Relaxed point defects in Te3S5Ga8 (R3m)

Each is one defect in a periodic cell, named by the atoms that it adds and removes. Nearby atoms may have rearranged, and its site needn't be the most stable one. Unless it was free, the lattice is the bulk crystal's, which may come from another functional.

S in place of one Ga atom (Ga31S21Te12, charge +2, atomic moments summing to 0.6 μB), relaxed in r2SCAN+rVV10:
64
Lattice="-7.5417 -4.3542 8.1222 0 8.7085 8.1222 -7.5417 4.3542 -8.1222" pbc="T T T"
S -7.519 4.364 -7.707
Ga -9.423 3.265 -4.285
Ga -5.67 3.263 -4.254
Ga -7.549 6.514 -4.255
S -7.549 4.349 -3.259
Te -11.292 -0.007 0.025
Te -3.759 0.034 0.03
Te -9.425 3.273 0.023
Te -5.643 3.28 0.027
Te -7.52 6.554 0.013
Te -9.397 9.807 0.026
S -7.532 0.033 0.387
S -11.275 6.532 0.384
S -3.753 6.537 0.424
Ga -7.53 2.136 1.409
Ga -9.45 5.484 1.404
Ga -5.604 5.477 1.416
Ga -7.524 8.698 1.44
Ga -11.282 2.199 1.453
Ga -3.782 2.2 1.454
Ga -5.689 -1.06 3.808
Ga -7.538 2.193 3.843
Ga -9.406 5.437 3.84
Ga -11.306 8.662 3.804
Ga -9.424 -0.984 3.925
Ga -11.303 2.178 3.885
Ga -3.782 2.168 3.875
Ga -13.107 5.392 3.924
Ga -5.671 5.433 3.852
Ga -1.964 5.377 3.921
Ga -7.552 8.705 3.866
Ga -3.858 8.665 3.928
S -3.793 -0.027 4.818
S -9.464 9.789 4.813
S -11.334 0.015 4.891
S -7.517 0.036 4.895
S -13.195 3.241 4.885
S -1.895 3.227 4.895
S -9.417 3.273 4.858
S -5.662 3.263 4.853
S -11.269 6.533 4.892
S -7.544 6.532 4.851
S -3.801 6.504 4.919
S -5.69 9.804 4.892
Te -5.573 5.496 7.967
Te -13.153 5.449 8.148
Te -9.411 -1.074 8.158
Te -5.663 -1.06 8.16
Te -9.358 5.443 8.445
Te -7.497 2.276 8.45
Ga -3.795 4.288 9.484
Ga -5.729 7.635 9.487
Ga -1.816 7.666 9.533
Ga -7.539 -2.247 9.557
Ga -9.566 1.072 9.62
Ga -5.433 1.096 9.63
Ga -11.391 4.222 9.632
Ga -13.25 7.656 9.555
Ga -9.323 7.815 9.63
S -7.632 4.31 9.852
Ga -7.631 4.301 12.326
S -5.697 5.42 12.899
S -7.549 2.104 12.972
S -9.491 5.479 12.969
